Relaxed point defects in GeAlTe (P-3m1)

Each is one defect in a periodic cell, named by the atoms that it adds and removes. Nearby atoms may have rearranged, and its site needn't be the most stable one. Unless it was free, the lattice is the bulk crystal's, which may come from another functional.

One interstitial Al atom (Al29Ge28Te28, charge -3), loosely relaxed in r2SCAN+rVV10:
85
Lattice="-8.1115 -7.0247 0 2.0279 -10.5371 0 -2.0279 -3.5124 23.7721" pbc="T T T"
Ge -1.949 -3.446 1.038
Ge -6.073 -10.59 1.064
Ge -0.096 -6.992 1.068
Ge -2.036 -10.521 1.205
Ge -6.066 -17.514 1.255
Ge -4.047 -14.089 1.281
Ge -4.112 -6.995 1.311
Ge 0.014 -4.675 1.925
Ge -4.049 -11.719 1.995
Ge 0.027 -11.694 1.992
Ge -2.044 -8.179 2.019
Ge -6.236 -15.124 2.126
Ge -3.855 -4.572 2.123
Ge -6.099 -8.367 2.154
Al -6.025 -5.823 3.135
Al 0.046 -4.655 4.401
Al -4.044 -11.68 4.465
Al 0.032 -11.728 4.468
Al -1.958 -8.166 4.485
Al -5.813 -15.342 4.64
Al -6.015 -7.888 4.665
Al -4.253 -4.845 4.655
Te -6.055 -12.868 5.71
Te -2.013 -12.887 5.706
Te -8.055 -9.363 5.709
Te 0.076 -9.379 5.728
Te -3.987 -9.335 5.735
Te -1.962 -5.822 5.717
Te -6.077 -5.844 6.568
Te -6.1 -15.205 9.333
Te -8.088 -11.712 9.344
Te -4.048 -11.712 9.325
Te 0.017 -11.733 9.312
Te -6.062 -8.232 9.339
Te -1.987 -8.196 9.328
Te -4.018 -4.683 9.325
Al -6.081 -17.569 10.572
Al -4.048 -14.059 10.581
Al -6.074 -10.551 10.641
Al -2.015 -10.548 10.586
Al -4.033 -7.031 10.587
Al -2.009 -3.527 10.633
Al 0.005 -7.013 10.653
Al -6.102 -17.605 13.114
Al -4.069 -14.082 13.119
Al -2.04 -10.57 13.132
Al -4.057 -7.04 13.125
Al -8.141 -14.06 13.186
Al -6.094 -10.585 13.173
Al -2.031 -3.54 13.163
Te -4.084 -16.423 14.392
Te -2.059 -12.904 14.423
Te -8.12 -9.388 14.449
Te -4.066 -9.382 14.424
Te -0.022 -9.408 14.423
Te -6.092 -12.924 14.458
Te -2.07 -5.871 14.475
Te -0.047 -11.769 17.905
Te -8.104 -11.689 17.876
Te -4.08 -11.725 17.944
Te -6.159 -8.175 17.908
Te -6.139 -15.22 17.952
Te -2.079 -15.246 17.966
Te -2.077 -8.219 17.952
Al -8.15 -16.454 19.192
Al -4.118 -16.402 19.244
Al -6.117 -12.866 19.23
Al -2.054 -12.901 19.239
Al -8.141 -9.379 19.219
Al -4.146 -9.368 19.196
Al -1.999 -5.845 19.17
Ge -8.122 -16.418 21.631
Ge -4.135 -9.331 21.635
Ge -2 -5.787 21.608
Ge -4.11 -16.369 21.698
Ge -2.042 -12.875 21.69
Ge -6.098 -12.824 21.684
Ge -8.13 -9.346 21.679
Ge -8.103 -14.078 22.397
Ge -2.083 -10.504 22.403
Ge -4.017 -6.971 22.378
Ge -4.069 -14.033 22.512
Ge -2.009 -3.487 22.548
Ge -6.095 -17.583 22.564
Ge -6.115 -10.502 22.585

One interstitial Al atom (Al29Ge28Te28, charge -2, atomic moments summing to 0.4 μB), relaxed in r2SCAN+rVV10:
85
Lattice="-8.1115 -7.0247 0 2.0279 -10.5371 0 -2.0279 -3.5124 23.7721" pbc="T T T"
Ge -6.071 -10.61 1.05
Ge -0.113 -7.003 1.082
Ge -1.94 -3.46 1.099
Ge -6.08 -17.526 1.245
Ge -2.043 -10.527 1.199
Ge -4.063 -14.078 1.256
Ge -4.119 -7.018 1.273
Ge 0.034 -4.692 1.941
Ge -4.049 -11.722 1.997
Ge 0.014 -11.691 2.003
Ge -2.057 -8.188 2.016
Ge -6.229 -15.134 2.106
Ge -6.105 -8.388 2.128
Ge -3.905 -4.602 2.093
Al -6.025 -5.844 3.072
Al 0.06 -4.637 4.412
Al -4.035 -11.662 4.467
Al 0.047 -11.696 4.471
Al -1.949 -8.149 4.48
Al -5.768 -15.264 4.618
Al -5.965 -7.914 4.631
Al -4.267 -4.787 4.649
Te -6.042 -12.837 5.731
Te -1.997 -12.85 5.713
Te -8.031 -9.329 5.692
Te -3.964 -9.323 5.745
Te 0.109 -9.34 5.699
Te -1.967 -5.794 5.693
Te -6.043 -5.822 6.499
Te -6.105 -15.214 9.345
Te -8.097 -11.717 9.331
Te -4.055 -11.717 9.323
Te 0.013 -11.73 9.316
Te -2.005 -8.203 9.32
Te -6.067 -8.236 9.351
Te -4.018 -4.681 9.352
Al -6.087 -17.575 10.587
Al -4.058 -14.058 10.586
Al -6.085 -10.563 10.632
Al -2.023 -10.55 10.583
Al -4.04 -7.036 10.593
Al -0.014 -7.018 10.637
Al -2.002 -3.52 10.632
Al -6.098 -17.589 13.128
Al -4.073 -14.067 13.128
Al -2.038 -10.562 13.131
Al -4.057 -7.041 13.134
Al -8.139 -14.056 13.175
Al -6.097 -10.571 13.168
Al -2.021 -3.533 13.168
Te -4.075 -16.41 14.398
Te -6.099 -12.91 14.449
Te -2.052 -12.896 14.416
Te -8.12 -9.375 14.449
Te -4.065 -9.38 14.419
Te -0.024 -9.394 14.422
Te -2.064 -5.867 14.464
Te -0.041 -11.769 17.917
Te -8.119 -11.707 17.92
Te -4.078 -11.72 17.949
Te -6.147 -8.183 17.926
Te -6.127 -15.23 17.957
Te -2.082 -15.244 17.972
Te -2.073 -8.209 17.973
Al -8.144 -16.455 19.191
Al -6.105 -12.877 19.226
Al -2.054 -12.9 19.24
Al -8.136 -9.38 19.226
Al -4.132 -9.37 19.209
Al -2.027 -5.844 19.204
Al -4.109 -16.406 19.251
Ge -8.132 -16.434 21.63
Ge -2.027 -5.815 21.649
Ge -4.112 -16.382 21.707
Ge -6.102 -12.854 21.677
Ge -2.046 -12.885 21.695
Ge -8.137 -9.357 21.683
Ge -4.136 -9.35 21.653
Ge -8.109 -14.098 22.392
Ge -2.083 -10.522 22.419
Ge -4.045 -7.003 22.43
Ge -6.104 -17.587 22.549
Ge -4.071 -14.046 22.512
Ge -2.014 -3.502 22.547
Ge -6.122 -10.533 22.557

One interstitial Ge atom (Al28Ge29Te28, charge -2), relaxed in r2SCAN+rVV10:
85
Lattice="-8.1115 -7.0247 0 2.0279 -10.5371 0 -2.0279 -3.5124 23.7721" pbc="T T T"
Ge -6.118 -17.542 1.297
Ge -4.092 -14.029 1.299
Ge -6.117 -10.522 1.307
Ge -2.064 -10.523 1.302
Ge -4.096 -6.982 1.349
Ge -0.059 -7.029 1.358
Ge -2.033 -3.511 1.35
Ge -6.094 -15.217 2.116
Ge -4.073 -11.702 2.117
Ge -0.012 -11.7 2.111
Ge -6.106 -8.187 2.119
Ge -2.069 -8.203 2.15
Ge -4.072 -4.653 2.142
Ge 0.004 -4.692 2.153
Al -6.077 -15.214 4.556
Al -4.064 -11.7 4.563
Al 0.003 -11.697 4.552
Al -6.097 -8.177 4.563
Al -2.044 -8.192 4.585
Al -4.059 -4.658 4.578
Al 0.01 -4.682 4.587
Te -6.071 -12.887 5.841
Te -2.018 -12.855 5.826
Te -8.112 -9.356 5.829
Te -4.072 -9.36 5.831
Te 0.016 -9.361 5.814
Te -6.075 -5.84 5.834
Te -2.027 -5.844 5.834
Te -4.029 -11.711 9.104
Te -1.89 -8.244 9.11
Te 0.037 -11.757 9.167
Te -8.067 -11.731 9.246
Te -6.038 -8.183 9.177
Te -6.014 -15.234 9.262
Te -3.992 -4.685 9.257
Al -2.015 -10.576 10.425
Al -6.018 -10.521 10.444
Al -3.923 -7.102 10.377
Al -6.079 -17.607 10.47
Al -4.003 -13.988 10.48
Al 0.046 -7.057 10.519
Al -1.971 -3.511 10.522
Al -3.817 -7.178 12.879
Al -6.087 -17.641 12.987
Al -3.971 -13.975 12.997
Al -6.012 -10.557 12.971
Al -1.976 -10.578 12.966
Al -8.032 -14.094 13.061
Al -1.96 -3.529 13.069
Te -3.883 -16.479 13.874
Te -6.018 -12.864 14.289
Te -1.961 -12.89 14.337
Te -8.033 -9.394 14.318
Te -3.989 -9.415 14.286
Te 0.025 -9.43 14.292
Te -1.971 -5.898 14.303
Te -5.605 -15.488 16.432
Te -2.126 -15.22 18.128
Te -8.192 -11.665 18.115
Te -4.149 -11.678 18.114
Te -0.101 -11.665 18.102
Te -6.161 -8.151 18.129
Te -2.144 -8.169 18.118
Ge -6.257 -15.165 18.871
Al -2.107 -12.865 19.343
Al -8.189 -9.316 19.345
Al -8.243 -16.376 19.412
Al -4.205 -16.33 19.405
Al -6.164 -12.836 19.408
Al -4.155 -9.348 19.379
Al -2.105 -5.82 19.365
Ge -2.094 -12.858 21.818
Ge -8.167 -9.33 21.82
Ge -2.068 -5.844 21.833
Ge -8.22 -16.398 21.866
Ge -4.05 -16.401 21.855
Ge -6.135 -12.8 21.861
Ge -4.104 -9.347 21.852
Ge -6.117 -17.534 22.626
Ge -8.132 -14.043 22.633
Ge -4.099 -14.047 22.628
Ge -2.066 -3.499 22.618
Ge -6.123 -10.493 22.687
Ge -2.086 -10.549 22.696
Ge -4.061 -7.025 22.691

One interstitial Ge atom (Al28Ge29Te28, charge +1, atomic moments summing to 0.4 μB), relaxed in r2SCAN+rVV10:
85
Lattice="-8.1115 -7.0247 0 2.0279 -10.5371 0 -2.0279 -3.5124 23.7721" pbc="T T T"
Ge -6.085 -17.541 1.284
Ge -4.05 -14.036 1.273
Ge -6.083 -10.521 1.28
Ge -2.023 -10.523 1.283
Ge -4.06 -7.008 1.294
Ge 0 -7.01 1.279
Ge -2.024 -3.503 1.299
Ge -6.063 -15.208 2.083
Ge -4.037 -11.703 2.079
Ge 0.018 -11.703 2.089
Ge -6.074 -8.19 2.088
Ge -2.01 -8.189 2.085
Ge -4.04 -4.677 2.095
Ge 0.024 -4.681 2.092
Al -6.065 -15.2 4.541
Al -4.04 -11.697 4.539
Al 0.013 -11.69 4.545
Al -6.074 -8.179 4.543
Al -2.013 -8.179 4.541
Al 0.02 -4.672 4.549
Al -4.042 -4.664 4.551
Te -6.055 -12.866 5.812
Te -2.007 -12.86 5.811
Te -8.095 -9.352 5.802
Te -4.037 -9.355 5.795
Te 0.024 -9.347 5.801
Te -6.063 -5.84 5.805
Te -2.007 -5.841 5.806
Te -6.056 -15.283 9.293
Te -4.063 -11.752 9.344
Te -8.107 -11.721 9.286
Te -0.011 -11.732 9.346
Te -2.062 -8.263 9.272
Te -6.115 -8.237 9.251
Te -4.031 -4.734 9.291
Al -4.101 -7.087 10.543
Al -0.018 -7.071 10.453
Al -6.081 -17.609 10.593
Al -4.034 -14.114 10.568
Al -2.049 -10.564 10.604
Al -6.1 -10.548 10.576
Al -2.032 -3.554 10.58
Al -8.141 -14.077 12.973
Al -3.971 -14.129 13.108
Al -6.111 -10.488 13.127
Al -4.164 -7.106 13.096
Al -2.046 -3.483 13.126
Al -6.03 -17.622 13.157
Al -2.125 -10.573 13.157
Te -6.096 -12.928 14.264
Te -0.025 -9.361 14.346
Te -2.079 -5.903 14.289
Te -4.073 -16.42 14.474
Te -2.038 -12.893 14.462
Te -8.143 -9.403 14.479
Te -4.108 -9.389 14.48
Ge -8.123 -14.039 16.226
Te -2.008 -15.217 18.029
Te -4.071 -11.711 18.044
Te -0.029 -11.685 18.038
Te -6.106 -8.191 18.032
Te -6.053 -15.229 18.105
Te -8.114 -11.715 18.111
Te -2.076 -8.194 18.111
Al -8.117 -16.392 19.348
Al -2.039 -12.875 19.323
Al -8.131 -9.288 19.329
Al -3.963 -16.415 19.356
Al -6.046 -12.878 19.369
Al -4.144 -9.392 19.359
Al -2.061 -5.846 19.372
Ge -8.12 -16.378 21.798
Ge -4.051 -16.382 21.807
Ge -6.083 -12.866 21.815
Ge -2.037 -12.866 21.78
Ge -8.119 -9.369 21.792
Ge -4.065 -9.353 21.811
Ge -2.042 -5.84 21.817
Ge -6.072 -17.563 22.59
Ge -8.1 -14.045 22.603
Ge -4.038 -14.046 22.607
Ge -6.072 -10.535 22.617
Ge -2.018 -10.538 22.601
Ge -4.046 -7.025 22.626
Ge -2.027 -3.505 22.607

One interstitial Ge atom (Al28Ge29Te28, charge -1, atomic moments summing to 0.5 μB), relaxed in r2SCAN+rVV10:
85
Lattice="-8.1115 -7.0247 0 2.0279 -10.5371 0 -2.0279 -3.5124 23.7721" pbc="T T T"
Ge -6.127 -17.535 1.294
Ge -4.096 -14.024 1.296
Ge -6.125 -10.516 1.296
Ge -2.072 -10.519 1.298
Ge -2.064 -3.494 1.307
Ge -4.105 -6.971 1.36
Ge -0.073 -7.024 1.359
Ge -6.104 -15.209 2.106
Ge -4.081 -11.697 2.104
Ge -0.021 -11.696 2.099
Ge -6.115 -8.183 2.111
Ge -2.08 -8.2 2.148
Ge -0.021 -4.674 2.117
Ge -4.079 -4.642 2.141
Al -6.085 -15.21 4.549
Al -0.008 -11.697 4.544
Al -4.071 -11.695 4.553
Al -6.107 -8.178 4.557
Al -2.053 -8.196 4.585
Al -0.01 -4.668 4.56
Al -4.065 -4.648 4.579
Te -6.089 -12.875 5.812
Te -2.029 -12.846 5.824
Te -8.124 -9.354 5.819
Te -4.082 -9.362 5.825
Te 0.01 -9.361 5.803
Te -6.083 -5.838 5.82
Te -2.032 -5.841 5.818
Te -1.9 -8.257 9.109
Te 0.051 -11.76 9.183
Te -8.064 -11.73 9.236
Te -4.016 -11.716 9.158
Te -6.028 -8.206 9.204
Te -3.978 -4.698 9.244
Te -6.003 -15.248 9.254
Al -1.987 -10.574 10.441
Al -3.917 -7.102 10.386
Al -6.062 -17.61 10.477
Al -3.988 -14.023 10.479
Al -6.029 -10.543 10.468
Al 0.045 -7.062 10.482
Al -1.967 -3.522 10.525
Al -3.81 -7.166 12.896
Al -6.059 -17.645 13
Al -8.06 -14.092 13.022
Al -3.954 -14.017 12.999
Al -1.988 -10.601 12.991
Al -6.02 -10.529 13.005
Al -1.957 -3.538 13.076
Te -3.866 -16.495 13.95
Te -6.029 -12.881 14.248
Te -3.983 -9.41 14.31
Te 0.024 -9.423 14.269
Te -1.959 -5.9 14.326
Te -1.964 -12.907 14.355
Te -8.042 -9.395 14.354
Te -5.566 -15.438 16.569
Te -2.061 -15.223 18.109
Te -8.154 -11.688 18.112
Te -4.115 -11.694 18.089
Te -0.063 -11.68 18.083
Te -6.138 -8.183 18.103
Te -2.104 -8.191 18.115
Ge -6.311 -15.119 18.945
Al -4.166 -16.339 19.322
Al -2.076 -12.868 19.338
Al -8.168 -9.34 19.346
Al -4.122 -9.363 19.367
Al -2.06 -5.844 19.366
Al -8.256 -16.44 19.451
Al -6.111 -12.774 19.458
Ge -4.107 -16.371 21.808
Ge -2.1 -12.85 21.811
Ge -8.178 -9.328 21.817
Ge -4.122 -9.347 21.837
Ge -2.079 -5.829 21.824
Ge -8.242 -16.401 21.892
Ge -6.142 -12.773 21.896
Ge -6.137 -17.535 22.62
Ge -8.147 -14.035 22.624
Ge -4.107 -14.033 22.622
Ge -4.092 -7.008 22.633
Ge -2.076 -3.492 22.617
Ge -6.138 -10.47 22.702
Ge -2.114 -10.547 22.702

One interstitial Te atom (Al28Ge28Te29, charge +2), relaxed in r2SCAN+rVV10:
85
Lattice="-8.1115 -7.0247 0 2.0279 -10.5371 0 -2.0279 -3.5124 23.7721" pbc="T T T"
Ge -4.556 -13.735 0.9
Ge -4.278 -7.203 1.079
Ge -1.839 -3.449 1.101
Ge -6.194 -17.545 1.165
Ge -6.068 -10.504 1.153
Ge -2.08 -10.483 1.157
Ge -0.138 -6.925 1.178
Ge -6.293 -15.197 2.047
Ge -0.073 -11.685 2.039
Ge -4.069 -11.611 2.032
Ge -6.264 -8.255 2.082
Ge 0.148 -4.644 2.082
Ge -2.065 -8.089 2.162
Te -5.324 -4.979 2.287
Ge -2.664 -5.348 2.464
Al -6 -15.293 4.536
Al -4.011 -11.808 4.491
Al 0.044 -11.785 4.498
Al -6.067 -8.276 4.56
Al 0.037 -4.778 4.581
Al -1.96 -8.225 4.658
Al -3.85 -4.946 4.781
Te -1.963 -13.009 5.707
Te -5.992 -12.956 5.787
Te -4.013 -9.473 5.769
Te 0.087 -9.478 5.785
Te -8.092 -9.446 5.791
Te -6.041 -5.988 5.911
Te -1.811 -5.997 6.106
Te -6.072 -15.258 9.322
Te -4.034 -11.75 9.316
Te 0.014 -11.743 9.323
Te -6.065 -8.242 9.335
Te -4.042 -4.717 9.344
Te -8.08 -11.732 9.359
Te -2.012 -8.248 9.363
Al -6.076 -17.598 10.6
Al -4.058 -14.08 10.605
Al -6.05 -10.572 10.619
Al -2.022 -10.594 10.616
Al -4.053 -7.061 10.612
Al 0.015 -7.059 10.611
Al -2.02 -3.536 10.609
Al -6.079 -17.595 13.15
Al -8.103 -14.084 13.158
Al -4.051 -14.08 13.156
Al -6.071 -10.572 13.166
Al -2.025 -10.575 13.165
Al -4.052 -7.058 13.158
Al -2.025 -3.539 13.158
Te -4.06 -16.421 14.423
Te -6.086 -12.911 14.433
Te -2.033 -12.911 14.436
Te -8.112 -9.395 14.424
Te -4.056 -9.394 14.435
Te -0.002 -9.399 14.427
Te -2.031 -5.882 14.42
Te -2.111 -15.168 17.942
Te -8.19 -11.669 17.911
Te -4.138 -11.667 17.934
Te -0.092 -11.661 17.916
Te -6.18 -8.133 17.948
Te -2.147 -8.135 17.888
Te -6.157 -15.175 17.967
Al -8.235 -16.331 19.126
Al -4.115 -16.337 19.211
Al -6.164 -12.822 19.183
Al -2.101 -12.827 19.185
Al -8.204 -9.33 19.156
Al -4.143 -9.323 19.163
Al -2.097 -5.81 19.166
Ge -8.261 -16.299 21.584
Ge -8.241 -9.325 21.622
Ge -4.123 -9.317 21.631
Ge -2.098 -5.792 21.637
Ge -4.113 -16.312 21.688
Ge -6.175 -12.82 21.654
Ge -2.104 -12.812 21.652
Ge -6.191 -17.492 22.298
Ge -6.164 -10.459 22.406
Ge -4.095 -6.996 22.444
Ge -8.181 -14.003 22.47
Ge -4.119 -13.963 22.481
Ge -0.089 -14.015 22.486
Ge -2.103 -10.493 22.485

One interstitial Te atom (Al28Ge28Te29, charge -2), relaxed in r2SCAN+rVV10:
85
Lattice="-8.1115 -7.0247 0 2.0279 -10.5371 0 -2.0279 -3.5124 23.7721" pbc="T T T"
Ge -6.1 -17.503 1.186
Ge -4.068 -13.997 1.176
Ge -6.103 -10.471 1.197
Ge -2.052 -10.48 1.186
Ge -4.074 -6.968 1.18
Ge -0.025 -6.968 1.179
Ge -2.04 -3.449 1.166
Ge -6.088 -15.168 1.984
Ge -4.058 -11.669 1.996
Ge -0.004 -11.659 1.994
Ge -6.086 -8.138 2.017
Ge -2.033 -8.15 2.002
Ge -4.047 -4.631 1.979
Ge -0.007 -4.635 1.996
Al -6.096 -15.155 4.435
Al -4.079 -4.612 4.428
Al -4.072 -11.675 4.451
Al -0.021 -11.657 4.452
Al -6.113 -8.116 4.478
Al -2.05 -8.149 4.46
Al -0.033 -4.629 4.455
Te -6.109 -12.828 5.701
Te -2.032 -12.829 5.723
Te -8.139 -9.314 5.715
Te -4.083 -9.336 5.688
Te -0.001 -9.312 5.705
Te -6.093 -5.751 5.704
Te -2.066 -5.801 5.699
Te -6.23 -7.902 8.763
Te -2.351 -8.366 9.011
Te -0.201 -4.761 9.036
Te -4.211 -11.927 9.064
Te -6.299 -15.246 9.34
Te -0.169 -11.711 9.341
Te -4.076 -4.733 9.59
Al -6.08 -17.689 10.41
Al -0.451 -7.083 10.357
Al -2.392 -10.585 10.472
Al -4.308 -7.282 10.472
Al -4.234 -14.075 10.55
Al -1.936 -3.5 10.583
Al -6.366 -12.182 10.906
Te -5.947 -9.712 11.65
Al -7.911 -13.716 12.786
Al -5.953 -17.643 12.969
Al -2.1 -10.356 13.026
Al -3.928 -7.03 13.025
Al -4.131 -13.873 13.102
Al -1.85 -3.386 13.141
Te 0.107 -9.174 13.993
Al -5.968 -10.37 14.074
Te -3.983 -16.327 14.232
Te -1.986 -12.746 14.255
Te -1.897 -5.763 14.296
Te -6.039 -12.903 14.743
Te -8.227 -9.134 14.763
Te -3.761 -9.116 14.784
Te -2.035 -15.157 17.945
Te -6.101 -15.186 17.971
Te -8.133 -11.644 17.964
Te -4.065 -11.646 17.975
Te -0.042 -11.625 17.997
Te -6.092 -8.124 17.988
Te -2.003 -8.115 18.007
Al -4.053 -16.317 19.231
Al -6.096 -12.83 19.216
Al -2.044 -12.829 19.242
Al -8.133 -9.302 19.224
Al -4.045 -9.3 19.229
Al -2.037 -5.775 19.24
Al -8.109 -16.325 19.275
Ge -8.124 -16.323 21.719
Ge -4.072 -16.325 21.686
Ge -6.101 -12.815 21.679
Ge -2.053 -12.822 21.695
Ge -8.132 -9.304 21.682
Ge -4.072 -9.305 21.683
Ge -2.042 -5.78 21.692
Ge -6.079 -17.513 22.506
Ge -8.111 -13.986 22.518
Ge -4.064 -13.998 22.511
Ge -6.087 -10.485 22.501
Ge -2.033 -10.487 22.506
Ge -4.054 -6.97 22.492
Ge -2.031 -3.455 22.512

One interstitial Te atom (Al28Ge28Te29, charge +1, atomic moments summing to 0.6 μB), loosely relaxed in r2SCAN+rVV10:
85
Lattice="-8.1115 -7.0247 0 2.0279 -10.5371 0 -2.0279 -3.5124 23.7721" pbc="T T T"
Ge -4.663 -13.713 0.884
Ge -1.855 -3.43 1.124
Ge -6.196 -17.504 1.167
Ge -2.026 -10.58 1.166
Ge -6.078 -10.451 1.181
Ge -4.133 -7.156 1.16
Ge -0.268 -6.923 1.161
Ge -6.418 -15.157 1.997
Ge -0.014 -11.717 2.037
Ge -4.078 -11.616 1.987
Ge -2.078 -8.263 2.096
Ge -6.213 -8.149 2.054
Ge 0.113 -4.646 2.054
Te -3.454 -15.365 2.405
Ge -2.851 -5.255 2.413
Al -3.987 -11.825 4.442
Al -5.932 -15.287 4.464
Al 0.071 -11.782 4.494
Al -6.044 -8.25 4.53
Al 0.045 -4.789 4.543
Al -1.935 -8.249 4.583
Al -3.813 -4.901 4.761
Te -5.969 -12.963 5.743
Te -1.943 -12.974 5.722
Te -3.992 -9.477 5.716
Te 0.131 -9.46 5.742
Te -8.058 -9.452 5.765
Te -6.004 -5.985 5.918
Te -1.785 -6.029 6.055
Te -6.075 -15.257 9.324
Te -4.039 -11.746 9.32
Te 0.015 -11.742 9.325
Te -6.064 -8.242 9.337
Te -4.039 -4.714 9.345
Te -8.08 -11.733 9.354
Te -2.014 -8.251 9.356
Al -6.075 -17.597 10.601
Al -4.059 -14.079 10.604
Al -6.057 -10.571 10.622
Al -2.023 -10.592 10.617
Al -4.051 -7.061 10.61
Al 0.009 -7.059 10.608
Al -2.016 -3.536 10.609
Al -6.08 -17.596 13.15
Al -8.104 -14.086 13.154
Al -4.049 -14.081 13.153
Al -6.074 -10.569 13.166
Al -2.024 -10.578 13.164
Al -4.053 -7.059 13.156
Al -2.03 -3.54 13.156
Te -4.061 -16.422 14.425
Te -6.086 -12.912 14.429
Te -2.036 -12.911 14.441
Te -8.119 -9.396 14.426
Te -4.055 -9.395 14.435
Te -0.003 -9.4 14.43
Te -2.031 -5.884 14.42
Te -8.182 -11.681 17.937
Te -4.14 -11.678 17.95
Te -0.083 -11.67 17.946
Te -6.184 -8.148 17.943
Te -2.145 -8.142 17.895
Te -6.159 -15.177 17.983
Te -2.106 -15.181 17.956
Al -4.118 -16.357 19.217
Al -8.238 -16.332 19.151
Al -6.156 -12.831 19.227
Al -2.102 -12.837 19.202
Al -8.191 -9.343 19.192
Al -4.146 -9.325 19.172
Al -2.093 -5.822 19.192
Ge -8.259 -16.303 21.603
Ge -4.134 -9.317 21.632
Ge -4.115 -16.333 21.683
Ge -6.158 -12.825 21.697
Ge -2.106 -12.823 21.662
Ge -8.215 -9.348 21.653
Ge -2.097 -5.804 21.658
Ge -6.191 -17.512 22.31
Ge -8.172 -14.003 22.498
Ge -4.102 -14 22.495
Ge -0.086 -14.02 22.491
Ge -6.141 -10.469 22.476
Ge -2.117 -10.495 22.478
Ge -4.097 -7.003 22.465

One interstitial Te atom (Al28Ge28Te29, charge -1, atomic moments summing to 0.4 μB), loosely relaxed in r2SCAN+rVV10:
85
Lattice="-8.1115 -7.0247 0 2.0279 -10.5371 0 -2.0279 -3.5124 23.7721" pbc="T T T"
Ge -6.108 -17.476 1.185
Ge -4.08 -13.967 1.183
Ge -2.06 -10.457 1.185
Ge -6.115 -10.444 1.2
Ge -4.084 -6.943 1.178
Ge -0.037 -6.941 1.18
Ge -2.05 -3.422 1.17
Ge -6.1 -15.141 1.981
Ge -4.07 -11.636 1.997
Ge -0.01 -11.63 1.988
Ge -6.092 -8.112 2.015
Ge -2.043 -8.126 1.993
Ge -4.057 -4.607 1.971
Ge -0.018 -4.609 1.994
Al -6.104 -15.132 4.43
Al -0.016 -11.62 4.443
Al -2.046 -8.122 4.446
Al -4.076 -4.592 4.416
Al -0.039 -4.602 4.449
Al -4.065 -11.632 4.451
Al -6.098 -8.089 4.476
Te -6.105 -12.799 5.685
Te -2.023 -12.806 5.697
Te -8.132 -9.283 5.702
Te -4.061 -9.294 5.706
Te -0.007 -9.282 5.706
Te -2.068 -5.781 5.693
Te -6.091 -5.722 5.692
Te -6.105 -7.943 8.792
Te -4.023 -11.884 8.959
Te -0.144 -4.753 8.97
Te -6.145 -15.292 9.23
Te -0.07 -11.718 9.334
Te -2.128 -8.289 9.289
Te -3.962 -4.719 9.524
Al -5.978 -17.707 10.412
Al -0.068 -7.001 10.393
Al -4.124 -14.07 10.45
Al -2.261 -10.629 10.519
Al -4.248 -7.203 10.486
Al -6.153 -12.013 10.604
Al -1.852 -3.498 10.589
Te -6.01 -9.727 11.686
Al -6.023 -17.702 12.981
Al -4.138 -13.984 13.021
Al -8.072 -13.915 12.955
Al -2.208 -10.514 13.076
Al -4.101 -7.131 13.055
Al -1.897 -3.456 13.146
Al -6.074 -10.46 14.088
Te -0.017 -9.344 14.062
Te -4.088 -16.38 14.269
Te -2.061 -12.887 14.287
Te -2.036 -5.852 14.281
Te -6.121 -13.024 14.6
Te -8.299 -9.2 14.778
Te -3.857 -9.217 14.797
Te -6.123 -15.172 17.987
Te -2.053 -15.149 17.956
Te -8.151 -11.634 17.982
Te -4.094 -11.642 17.989
Te -0.064 -11.612 18.006
Te -6.113 -8.11 17.992
Te -2.028 -8.105 18.006
Al -4.072 -16.305 19.242
Al -6.119 -12.823 19.238
Al -2.063 -12.821 19.249
Al -8.152 -9.284 19.232
Al -4.068 -9.288 19.234
Al -8.136 -16.312 19.284
Al -2.058 -5.77 19.251
Ge -8.145 -16.304 21.726
Ge -4.09 -16.307 21.695
Ge -6.12 -12.798 21.693
Ge -2.068 -12.801 21.701
Ge -8.147 -9.281 21.688
Ge -4.09 -9.283 21.688
Ge -2.056 -5.761 21.703
Ge -6.098 -17.489 22.512
Ge -8.128 -13.969 22.524
Ge -4.077 -13.978 22.512
Ge -0.016 -13.969 22.512
Ge -6.102 -10.464 22.5
Ge -2.051 -10.467 22.509
Ge -4.07 -6.947 22.497
